Relaxed structures from a DFT study of SiH2SiH2 adsorbed on Si-terminated TiSi(210) (axes b < c < a)

They can include metastable forms and reference structures, such as a clean host or a free molecule. Learned potentials proposed many of the starting structures, and made any amorphous part.

A slab (H4Si34Ti32), relaxed in rev-vdW-DF2 with the first 36 atoms held:
70
Lattice="10.9641 0 0 -4.5495 8.8918 0 0 0 25" pbc="T T F"
Si -0.157 1.901 6
Si 4.657 3.206 6
Si -2.432 6.347 6
Si 2.382 7.652 6
Ti 2.087 3.151 6.142
Ti 6.984 4.295 6.142
Ti -0.188 7.597 6.142
Ti 4.709 8.741 6.142
Ti 1.447 0.019 6.636
Ti 6.344 1.162 6.636
Ti -0.828 4.465 6.636
Ti 4.069 5.608 6.636
Si 3.774 1.107 6.778
Si 8.588 2.413 6.778
Si 1.499 5.553 6.778
Si 6.313 6.859 6.778
Si 8.401 0.67 8.426
Si 2.251 1.975 8.426
Si 6.126 5.116 8.426
Si -0.024 6.421 8.426
Ti -0.319 1.92 8.568
Ti 4.578 3.064 8.568
Ti -2.594 6.366 8.568
Ti 2.303 7.51 8.568
Ti 7.73 3.234 9.062
Ti 1.663 4.377 9.062
Ti 5.455 7.68 9.062
Ti -0.612 8.823 9.062
Si 6.182 1.181 9.204
Si -0.907 4.322 9.204
Si 3.907 5.627 9.204
Si -3.182 8.768 9.204
Si -0.155 0.744 10.852
Si 3.72 3.885 10.852
Si -2.43 5.19 10.852
Si 1.445 8.331 10.852
Ti 8.229 0.694 11.026
Ti 2.179 1.818 11.037
Ti 5.953 5.16 11.029
Ti -0.101 6.264 11.042
Ti 5.315 1.99 11.498
Ti -0.757 3.132 11.504
Ti 3.039 6.446 11.512
Ti -3.038 7.58 11.517
Si 7.617 3.131 11.629
Si 1.515 4.341 11.621
Si 5.327 7.593 11.635
Si -0.762 8.779 11.625
Ti -0.234 0.654 13.343
Ti 3.597 3.943 13.353
Si 6.14 3.932 13.411
Ti -2.516 5.066 13.417
Ti 1.312 8.375 13.354
Si 1.391 2.713 13.527
Si -0.941 7.169 13.528
Si 3.894 8.39 13.522
Ti 2.995 0.832 13.779
Ti 7.858 1.943 13.835
Ti 0.702 5.277 13.766
Ti 5.595 6.36 13.814
Si -0.849 3.151 14.079
Si 5.244 1.863 14.176
Si 2.969 6.303 14.197
Si -3.188 7.746 14.155
H 7.539 2.482 15.74
Si 8.525 3.72 15.704
Si 7.412 5.912 15.683
H 5.843 5.872 15.765
H -1.761 3.665 17.037
H -3.176 6.487 17.014

A slab (H4Si34Ti32), relaxed in rev-vdW-DF2 with the first 36 atoms held:
70
Lattice="10.9641 0 0 -4.5495 8.8918 0 0 0 25" pbc="T T F"
Si -0.157 1.901 6
Si 4.657 3.206 6
Si -2.432 6.347 6
Si 2.382 7.652 6
Ti 2.087 3.151 6.142
Ti 6.984 4.295 6.142
Ti -0.188 7.597 6.142
Ti 4.709 8.741 6.142
Ti 1.447 0.019 6.636
Ti 6.344 1.162 6.636
Ti -0.828 4.465 6.636
Ti 4.069 5.608 6.636
Si 3.774 1.107 6.778
Si 8.588 2.413 6.778
Si 1.499 5.553 6.778
Si 6.313 6.859 6.778
Si 8.401 0.67 8.426
Si 2.251 1.975 8.426
Si 6.126 5.116 8.426
Si -0.024 6.421 8.426
Ti -0.319 1.92 8.568
Ti 4.578 3.064 8.568
Ti -2.594 6.366 8.568
Ti 2.303 7.51 8.568
Ti 7.73 3.234 9.062
Ti 1.663 4.377 9.062
Ti 5.455 7.68 9.062
Ti -0.612 8.823 9.062
Si 6.182 1.181 9.204
Si -0.907 4.322 9.204
Si 3.907 5.627 9.204
Si -3.182 8.768 9.204
Si -0.155 0.744 10.852
Si 3.72 3.885 10.852
Si -2.43 5.19 10.852
Si 1.445 8.331 10.852
Ti 8.229 0.697 11.037
Ti 2.171 1.826 11.04
Ti 5.96 5.152 11.038
Ti -0.109 6.264 11.039
Ti 5.317 1.988 11.504
Ti -0.743 3.144 11.513
Ti 3.047 6.446 11.506
Ti -3.032 7.581 11.52
Si 7.62 3.132 11.614
Si 1.519 4.354 11.633
Si 5.336 7.583 11.622
Si -0.761 8.792 11.615
Ti -0.221 0.626 13.334
Ti 3.605 3.908 13.356
Si 6.165 3.895 13.445
Ti -2.502 5.064 13.44
Ti 1.321 8.372 13.353
Si 1.357 2.714 13.494
Si -0.947 7.2 13.454
Si 3.903 8.357 13.511
Ti 2.991 0.856 13.771
Ti 7.838 1.88 13.754
Ti 0.677 5.279 13.831
Ti 5.605 6.348 13.799
Si -0.908 3.032 14.136
Si 5.261 1.849 14.205
Si 2.981 6.275 14.185
Si -3.167 7.779 14.213
Si -1.161 4.81 15.614
Si 7.388 5.907 15.602
H 0.272 5.529 15.7
H 5.769 6.006 15.664
H -1.268 4.41 17.051
H 7.57 6.14 17.07

A slab (H4Si34Ti32), relaxed in rev-vdW-DF2 with the first 36 atoms held:
70
Lattice="10.9641 0 0 -4.5495 8.8918 0 0 0 25" pbc="T T F"
Si -0.157 1.901 6
Si 4.657 3.206 6
Si -2.432 6.347 6
Si 2.382 7.652 6
Ti 2.087 3.151 6.142
Ti 6.984 4.295 6.142
Ti -0.188 7.597 6.142
Ti 4.709 8.741 6.142
Ti 1.447 0.019 6.636
Ti 6.344 1.162 6.636
Ti -0.828 4.465 6.636
Ti 4.069 5.608 6.636
Si 3.774 1.107 6.778
Si 8.588 2.413 6.778
Si 1.499 5.553 6.778
Si 6.313 6.859 6.778
Si 8.401 0.67 8.426
Si 2.251 1.975 8.426
Si 6.126 5.116 8.426
Si -0.024 6.421 8.426
Ti -0.319 1.92 8.568
Ti 4.578 3.064 8.568
Ti -2.594 6.366 8.568
Ti 2.303 7.51 8.568
Ti 7.73 3.234 9.062
Ti 1.663 4.377 9.062
Ti 5.455 7.68 9.062
Ti -0.612 8.823 9.062
Si 6.182 1.181 9.204
Si -0.907 4.322 9.204
Si 3.907 5.627 9.204
Si -3.182 8.768 9.204
Si -0.155 0.744 10.852
Si 3.72 3.885 10.852
Si -2.43 5.19 10.852
Si 1.445 8.331 10.852
Ti 8.236 0.678 11.035
Ti 2.172 1.824 11.041
Ti 5.96 5.163 11.003
Ti -0.106 6.271 11.04
Ti 5.326 1.986 11.526
Ti -0.742 3.134 11.501
Ti 3.048 6.447 11.511
Ti -3.028 7.594 11.51
Si 7.639 3.121 11.606
Si 1.514 4.351 11.619
Si -0.76 8.788 11.634
Si 5.347 7.581 11.664
Ti 3.551 3.934 13.349
Si 6.106 3.914 13.277
Ti -0.232 0.655 13.355
Ti -2.567 5.089 13.37
Ti 1.311 8.349 13.355
Si 1.291 2.731 13.518
Si -0.984 7.171 13.533
Si 3.898 8.367 13.545
Ti 2.907 0.822 13.773
Ti 7.874 1.914 13.805
Ti 0.659 5.275 13.77
Ti 5.632 6.318 13.877
Si 5.196 1.864 14.248
Si -0.945 3.222 14.172
Si 2.943 6.292 14.19
Si -3.217 7.703 14.171
Si 7.099 4.971 15.706
H 7.919 1.977 15.778
H 5.729 5.771 15.774
Si 6.53 2.692 16.046
H 7.799 5.541 16.913
H 6.169 2.024 17.342
